Relaxed crystal structures

WO3 (R3c), relaxed in LDA:
{"group": "R3c", "cell": {"a": 5.276, "c": 13.142}, "sites": [["W", "6a", 0, 0, 0.014], ["O", "18b", 0.5523, 0.0035, 0.2493]]}

WO3 (I41md), relaxed in r2SCAN:
{"group": "I4_1md", "cell": {"a": 7.217, "c": 10.531}, "sites": [["W", "8b", 0, 0.2597, 0.145], ["O", "4a", 0, 0, 0.1769], ["O", "4a", 0, 0, 0.8211], ["O", "16c", 0.1843, 0.1847, 0.0015]]}

WO3 (R3), relaxed in r2SCAN:
{"group": "R3", "cell": {"a": 10.667, "c": 6.574}, "sites": [["W", "3a", 0, 0, 0.536], ["W", "9b", 0.3335, 0.1627, 0.2019], ["O", "9b", 0.1646, 0.0551, 0.3312], ["O", "9b", 0.8332, 0.944, 0.6684], ["O", "9b", 0.0176, 0.7601, 0.035], ["O", "9b", 0.9799, 0.2386, 0.9639]]}

WTeO6 (R-3), relaxed in r2SCAN:
{"group": "R-3", "cell": {"a": 5.07, "c": 13.114}, "sites": [["W", "3a", 0, 0, 0], ["Te", "3b", 0, 0, 0.5], ["O", "18f", 0.0003, 0.3965, 0.2504]]}
